Relaxed point defects in Ga7Te10 (R32)

Each is one defect in a periodic cell, named by the atoms that it adds and removes. Nearby atoms may have rearranged, and its site needn't be the most stable one. Unless it was free, the lattice is the bulk crystal's, which may come from another functional.

Nb in place of one Te atom (Ga28NbTe39, charge -1, atomic moments summing to 1.6 μB), loosely relaxed in r2SCAN+rVV10:
68
Lattice="-7.1944 -12.461 0 -14.3887 0 0 0 -8.3073 -11.9242" pbc="T T T"
Te -17.28 -19.141 -10.866
Ga -14.629 -19.028 -10.831
Te -10.806 -17.937 -10.798
Ga -16.376 -15.229 -10.81
Te -15.122 -12.884 -10.831
Ga -12.195 -15.667 -10.73
Ga -14.341 -8.193 -10.635
Ga -2.881 -11.344 -10.532
Ga -10.187 -9.322 -10.484
Ga -8.519 -16.617 -10.29
Te -12.61 -10.035 -9.669
Te -2.332 -8.921 -9.644
Te -20.994 -18.294 -9.498
Te -4.672 -12.389 -9.016
Te -8.387 -10.354 -8.982
Te -8.629 -14.506 -8.852
Te -16.832 -15.985 -8.277
Te -6.594 -6.554 -8.299
Te -12.68 -14.927 -8.249
Ga -17.274 -13.493 -7.506
Ga -8.419 -8.269 -7.484
Ga -14.431 -16.63 -7.251
Te -15.03 -12.047 -7.153
Ga -16.32 -9.715 -7.104
Te -10.816 -7.177 -7.073
Ga -12.239 -9.466 -7.049
Ga -14.743 -5.781 -6.966
Te -2.949 -5.552 -6.918
Ga -10.273 -15.186 -6.809
Te -11.022 -11.894 -6.227
Te -7.009 -12.575 -5.984
Te -14.393 -8.31 -5.958
Te -4.168 -9.275 -5.917
Te -13.352 -4.023 -5.746
Te -17.825 -13.732 -4.899
Ga -8.88 -11.11 -4.948
Te -7.861 -8.694 -4.893
Ga -4.904 -11.51 -4.835
Ga -7.228 -4.315 -4.782
Ga -8.011 -14.838 -4.645
Ga -15.491 -12.502 -4.566
Ga -10.134 -7.356 -4.499
Ga -3.173 -4.448 -4.397
Nb -10.663 -14.18 -4.207
Te -13.662 -14.347 -3.763
Te -5.432 -5.945 -3.762
Te -9.611 -4.882 -3.69
Te -11.927 -8.531 -3.084
Te -15.877 -6.101 -3.09
Te -15.515 -10.48 -2.992
Te -9.444 -11.935 -2.445
Te -5.367 -10.787 -2.307
Te -13.652 -2.412 -2.278
Ga -17.346 -11.521 -1.522
Ga -10.178 -9.459 -1.455
Ga -15.464 -4.166 -1.523
Ga -4.979 -5.197 -1.286
Te -3.498 -2.937 -1.342
Ga -7.071 -12.559 -1.19
Ga -9.135 -5.655 -1.171
Ga -7.353 -1.807 -1.178
Te -10.012 -1.702 -1.156
Te -7.952 -8.027 -1.03
Te -11.468 -5.249 -0.124
Te -7.155 -4.22 -0.063
Te -14.396 -8.311 -0.028
Te -4.277 -7.338 0
Te -5.877 -0.037 -0.014

Nb in place of one Te atom (Ga28NbTe39, charge +1, atomic moments summing to 1.6 μB), loosely relaxed in r2SCAN+rVV10:
68
Lattice="-7.1944 -12.461 0 -14.3887 0 0 0 -8.3073 -11.9242" pbc="T T T"
Te -14.352 -16.487 -11.821
Te -18.628 -15.706 -11.839
Te -17.432 -19.086 -10.854
Te -10.9 -17.847 -10.901
Ga -12.167 -15.487 -10.783
Te -15.133 -12.823 -10.772
Ga -13.817 -18.898 -10.655
Ga -16.357 -15.181 -10.723
Ga -14.447 -8.283 -10.698
Ga -8.431 -16.704 -10.457
Ga -10.485 -9.296 -10.53
Ga -2.966 -11.428 -10.425
Te -20.989 -18.396 -9.619
Te -12.764 -10.081 -9.597
Te -2.416 -8.966 -9.615
Te -8.169 -9.915 -9.459
Te -8.428 -14.608 -8.991
Te -4.718 -12.465 -8.873
Te -16.718 -15.957 -8.201
Te -12.541 -14.832 -8.229
Te -6.362 -6.446 -7.996
Ga -8.332 -8.127 -7.553
Ga -10.164 -15.651 -7.42
Ga -17.29 -13.51 -7.38
Ga -14.32 -16.513 -7.176
Te -10.745 -7.05 -7.175
Ga -16.284 -9.736 -7.1
Ga -12.155 -9.293 -7.102
Ga -14.586 -5.911 -7.067
Te -2.829 -5.827 -7.052
Te -15.062 -12.083 -6.978
Te -11.24 -11.541 -6.225
Te -7.174 -12.502 -6.007
Te -14.34 -8.326 -5.937
Te -13.055 -4.18 -5.93
Te -4.035 -9.284 -5.737
Te -7.898 -8.734 -4.961
Ga -4.978 -11.524 -4.886
Ga -9.114 -11.076 -4.851
Te -10.039 -14.972 -4.848
Ga -7.401 -14.893 -4.817
Te -17.933 -13.748 -4.797
Ga -7.128 -4.203 -4.745
Ga -10.099 -7.279 -4.576
Ga -2.986 -5.158 -4.478
Ga -15.534 -12.643 -4.394
Te -13.608 -14.324 -3.771
Te -5.388 -5.948 -3.718
Te -9.514 -4.84 -3.731
Te -11.929 -8.294 -3.086
Te -15.62 -6.188 -2.924
Te -15.393 -10.772 -2.547
Te -5.556 -10.682 -2.409
Te -9.625 -11.812 -2.321
Te -13.793 -2.373 -2.271
Ga -17.701 -11.533 -1.469
Ga -10.185 -9.352 -1.542
Ga -15.627 -4.094 -1.447
Ga -7.242 -12.453 -1.251
Ga -9.153 -5.616 -1.209
Ga -4.95 -5.257 -1.177
Ga -6.979 -1.9 -1.161
Te -7.952 -7.986 -1.125
Te -3.643 -2.935 -1.08
Te -10.169 -1.692 -1.125
Te -11.392 -5.045 -0.069
Te -7.158 -4.318 -0.072
Nb -15.27 -12.307 -0.023

Nb in place of one Te atom (Ga28NbTe39, atomic moments summing to 2.2 μB), relaxed in r2SCAN+rVV10:
68
Lattice="-7.1944 -12.461 0 -14.3887 0 0 0 -8.3073 -11.9242" pbc="T T T"
Te -17.271 -19.14 -10.862
Ga -14.623 -19.031 -10.838
Te -10.798 -17.941 -10.783
Ga -16.335 -15.228 -10.808
Te -15.106 -12.872 -10.835
Ga -12.171 -15.664 -10.726
Ga -14.332 -8.213 -10.618
Ga -2.883 -11.344 -10.528
Ga -10.176 -9.325 -10.482
Ga -8.517 -16.627 -10.307
Te -12.599 -10.044 -9.664
Te -2.34 -8.92 -9.651
Te -20.99 -18.293 -9.489
Te -4.677 -12.453 -9.065
Te -8.382 -10.361 -8.98
Te -8.507 -14.586 -8.758
Te -16.829 -15.986 -8.291
Te -12.682 -14.905 -8.256
Te -6.597 -6.556 -8.308
Ga -17.279 -13.501 -7.511
Ga -8.413 -8.276 -7.485
Ga -14.42 -16.633 -7.257
Te -15.04 -12.07 -7.161
Ga -16.349 -9.757 -7.122
Ga -12.231 -9.453 -7.059
Te -10.812 -7.178 -7.065
Ga -14.844 -5.865 -7.036
Te -3.03 -5.561 -6.941
Ga -10.296 -15.163 -6.807
Te -11.032 -11.866 -6.231
Te -7.013 -12.594 -5.984
Te -4.203 -9.305 -5.961
Te -14.419 -8.344 -5.991
Te -13.59 -4.266 -5.414
Te -17.847 -13.751 -4.907
Ga -8.885 -11.109 -4.948
Te -7.847 -8.703 -4.895
Ga -4.906 -11.522 -4.83
Ga -7.218 -4.309 -4.789
Ga -8.082 -14.73 -4.573
Ga -15.509 -12.517 -4.572
Ga -10.116 -7.367 -4.495
Ga -3.234 -4.393 -4.444
Nb -10.717 -14.134 -4.192
Te -13.683 -14.351 -3.756
Te -5.414 -5.939 -3.76
Te -9.587 -4.896 -3.68
Te -15.733 -5.969 -3.217
Te -11.929 -8.487 -3.064
Te -15.533 -10.486 -3.01
Te -9.468 -11.907 -2.442
Te -5.361 -10.776 -2.309
Te -13.654 -2.362 -2.26
Ga -17.344 -11.526 -1.514
Ga -15.457 -4.092 -1.492
Ga -10.182 -9.434 -1.443
Te -3.49 -2.928 -1.355
Ga -4.993 -5.168 -1.285
Ga -7.091 -12.504 -1.181
Ga -9.125 -5.662 -1.161
Ga -7.352 -1.801 -1.164
Te -10.009 -1.707 -1.153
Te -7.933 -8.027 -1.031
Te -18.453 -7.374 -0.282
Te -14.359 -8.308 -0.022
Te -11.403 -5.206 -0.029
Te -7.146 -4.222 -0.047
Te -5.866 -0.025 -0.03

Nb in place of one Te atom (Ga28NbTe39, charge -2, atomic moments summing to 2.2 μB), loosely relaxed in r2SCAN+rVV10:
68
Lattice="-7.1944 -12.461 0 -14.3887 0 0 0 -8.3073 -11.9242" pbc="T T T"
Te -4.288 -15.638 -11.889
Te -17.277 -19.14 -10.866
Ga -14.625 -19.028 -10.828
Te -10.814 -17.933 -10.8
Ga -16.374 -15.213 -10.793
Te -15.112 -12.876 -10.829
Ga -12.203 -15.668 -10.73
Ga -14.359 -8.189 -10.663
Ga -2.893 -11.354 -10.552
Ga -10.233 -9.324 -10.497
Ga -8.531 -16.61 -10.293
Te -12.645 -10.016 -9.713
Te -2.336 -8.933 -9.652
Te -21.011 -18.29 -9.515
Te -4.661 -12.372 -8.985
Te -8.448 -10.347 -8.967
Te -8.647 -14.504 -8.856
Te -16.814 -15.963 -8.255
Te -12.686 -14.918 -8.256
Te -6.598 -6.564 -8.295
Ga -17.238 -13.457 -7.499
Ga -8.466 -8.247 -7.487
Ga -14.41 -16.631 -7.247
Te -14.999 -12.011 -7.143
Ga -16.291 -9.674 -7.096
Te -10.814 -7.075 -7.09
Ga -12.196 -9.466 -7.034
Ga -14.753 -5.774 -6.976
Te -2.952 -5.564 -6.931
Ga -10.284 -15.196 -6.803
Te -11.087 -12.007 -6.12
Te -7.006 -12.572 -5.997
Te -14.389 -8.248 -5.966
Te -4.145 -9.258 -5.897
Te -13.328 -4.033 -5.764
Ga -8.924 -11.154 -4.97
Te -17.815 -13.711 -4.9
Ga -4.913 -11.498 -4.85
Te -7.9 -8.724 -4.909
Ga -7.193 -4.326 -4.777
Ga -7.986 -14.864 -4.66
Ga -15.466 -12.503 -4.568
Ga -10.146 -7.341 -4.528
Ga -3.125 -4.503 -4.388
Nb -10.615 -14.27 -4.209
Te -13.647 -14.353 -3.769
Te -5.423 -5.979 -3.746
Te -9.586 -4.879 -3.689
Te -11.921 -8.518 -3.089
Te -15.835 -6.144 -3.052
Te -15.51 -10.483 -2.987
Te -9.456 -11.934 -2.446
Te -5.374 -10.787 -2.314
Te -13.651 -2.404 -2.267
Ga -17.352 -11.517 -1.523
Ga -10.173 -9.475 -1.464
Ga -15.466 -4.166 -1.524
Ga -4.972 -5.204 -1.281
Te -3.501 -2.95 -1.345
Ga -7.106 -12.546 -1.21
Ga -9.134 -5.646 -1.168
Ga -7.348 -1.81 -1.195
Te -10.005 -1.698 -1.169
Te -7.958 -8.017 -1.03
Te -11.473 -5.251 -0.127
Te -7.149 -4.215 -0.06
Te -14.407 -8.311 -0.021
Te -5.879 -0.044 -0.01

Nb in place of one Te atom (Ga28NbTe39, charge +3), relaxed in r2SCAN+rVV10:
68
Lattice="-7.1944 -12.461 0 -14.3887 0 0 0 -8.3073 -11.9242" pbc="T T T"
Te -14.101 -16.584 -11.75
Te -5.845 -8.379 -11.846
Te -11.259 -13.433 -11.624
Te -17.218 -19.124 -10.867
Ga -16.147 -15.149 -10.915
Te -15.031 -12.76 -10.882
Ga -14.579 -19.028 -10.791
Te -10.66 -17.888 -10.677
Ga -14.304 -8.33 -10.586
Ga -2.936 -11.39 -10.536
Ga -10.116 -9.305 -10.477
Ga -8.269 -16.748 -10.417
Ga -11.955 -15.605 -10.436
Te -12.528 -10.125 -9.66
Te -2.336 -8.955 -9.648
Te -20.86 -18.428 -9.455
Te -4.707 -12.508 -9.069
Te -8.093 -14.674 -8.926
Te -8.494 -10.444 -8.844
Te -16.903 -15.945 -8.475
Te -6.603 -6.574 -8.244
Te -12.653 -14.948 -7.794
Ga -17.318 -13.507 -7.517
Ga -8.388 -8.328 -7.4
Ga -14.686 -16.749 -7.188
Ga -9.761 -15.564 -7.222
Te -15.064 -12.112 -7.187
Ga -16.386 -9.819 -7.15
Ga -12.26 -9.27 -7.203
Ga -14.811 -6.084 -7.063
Te -3.01 -5.73 -7.053
Te -10.763 -7.124 -7.023
Te -7.146 -12.456 -5.966
Te -11.064 -11.656 -5.951
Te -4.23 -9.352 -5.973
Te -14.416 -8.476 -5.927
Nb -11.257 -14.312 -5.423
Te -14.006 -4.385 -5.212
Te -17.909 -13.806 -4.932
Ga -8.494 -14.537 -4.812
Ga -4.928 -11.554 -4.8
Te -7.84 -8.628 -4.795
Ga -7.48 -4.335 -4.722
Ga -15.575 -12.547 -4.615
Ga -8.861 -11.02 -4.606
Ga -3.438 -4.438 -4.584
Ga -10.156 -7.355 -4.422
Te -13.76 -14.419 -3.844
Te -5.551 -5.925 -3.824
Te -9.759 -4.904 -3.512
Te -15.8 -5.829 -3.264
Te -15.472 -10.57 -2.99
Te -11.94 -8.51 -3.006
Te -13.971 -2.162 -2.533
Te -5.318 -10.749 -2.286
Te -9.507 -11.751 -2.148
Ga -17.317 -11.552 -1.505
Ga -15.578 -3.884 -1.482
Ga -10.132 -9.299 -1.354
Ga -4.966 -5.092 -1.365
Te -3.596 -2.815 -1.215
Ga -7.102 -12.389 -1.135
Te -7.825 -7.966 -1.086
Ga -7.326 -1.799 -1.096
Te -9.993 -1.733 -1.136
Te -17.797 -7.194 -0.998
Ga -9.089 -5.645 -1.025
Te -7.064 -4.228 -0.015

Nb in place of one Te atom (Ga28NbTe39, charge +2, atomic moments summing to 0.9 μB), relaxed in r2SCAN+rVV10:
68
Lattice="-7.1944 -12.461 0 -14.3887 0 0 0 -8.3073 -11.9242" pbc="T T T"
Te -11.371 -13.518 -11.909
Te -17.257 -19.152 -10.882
Ga -16.187 -15.187 -10.904
Ga -14.61 -19.062 -10.842
Te -15.065 -12.793 -10.84
Te -10.779 -17.974 -10.733
Ga -12.101 -15.671 -10.668
Ga -14.327 -8.203 -10.57
Ga -2.894 -11.327 -10.509
Ga -10.155 -9.329 -10.481
Ga -8.521 -16.63 -10.263
Te -12.589 -10.071 -9.654
Te -2.352 -8.905 -9.642
Te -20.99 -18.282 -9.403
Te -4.708 -12.477 -9.117
Te -8.479 -10.432 -8.89
Te -8.488 -14.582 -8.7
Te -16.882 -15.966 -8.461
Te -6.598 -6.569 -8.313
Te -12.69 -14.887 -8.217
Ga -17.299 -13.508 -7.565
Ga -8.397 -8.295 -7.473
Ga -14.499 -16.632 -7.337
Te -15.058 -12.092 -7.186
Ga -12.301 -9.29 -7.161
Ga -16.396 -9.804 -7.133
Te -10.789 -7.143 -7.047
Ga -14.934 -5.931 -7.004
Te -3.096 -5.515 -6.915
Ga -10.293 -15.091 -6.776
Te -7.089 -12.606 -5.984
Te -4.249 -9.347 -5.978
Te -14.47 -8.394 -5.958
Te -11.288 -11.638 -5.768
Te -13.879 -4.483 -5.07
Te -17.886 -13.795 -4.967
Ga -8.896 -11.047 -4.911
Te -7.821 -8.671 -4.872
Ga -7.354 -4.283 -4.864
Ga -4.941 -11.56 -4.832
Ga -15.551 -12.535 -4.609
Ga -8.143 -14.648 -4.49
Ga -10.104 -7.368 -4.471
Ga -3.369 -4.312 -4.459
Nb -10.779 -14.02 -4.157
Te -5.506 -5.881 -3.85
Te -13.726 -14.38 -3.799
Te -9.646 -4.895 -3.647
Te -15.777 -5.911 -3.18
Te -15.514 -10.535 -3.018
Te -11.9 -8.499 -3.031
Te -9.406 -11.927 -2.417
Te -5.331 -10.781 -2.308
Te -13.644 -2.313 -2.248
Ga -17.324 -11.572 -1.523
Ga -15.479 -3.957 -1.45
Ga -10.173 -9.429 -1.392
Ga -5.02 -5.079 -1.402
Te -3.513 -2.837 -1.379
Ga -7.334 -1.838 -1.153
Ga -7.05 -12.464 -1.129
Ga -9.115 -5.69 -1.148
Te -9.991 -1.749 -1.142
Te -7.904 -8.046 -0.989
Te -17.853 -7.167 -0.975
Te -14.249 -8.343 -0.016
Te -7.114 -4.274 -0.03
Te -5.85 -0.071 -0.009
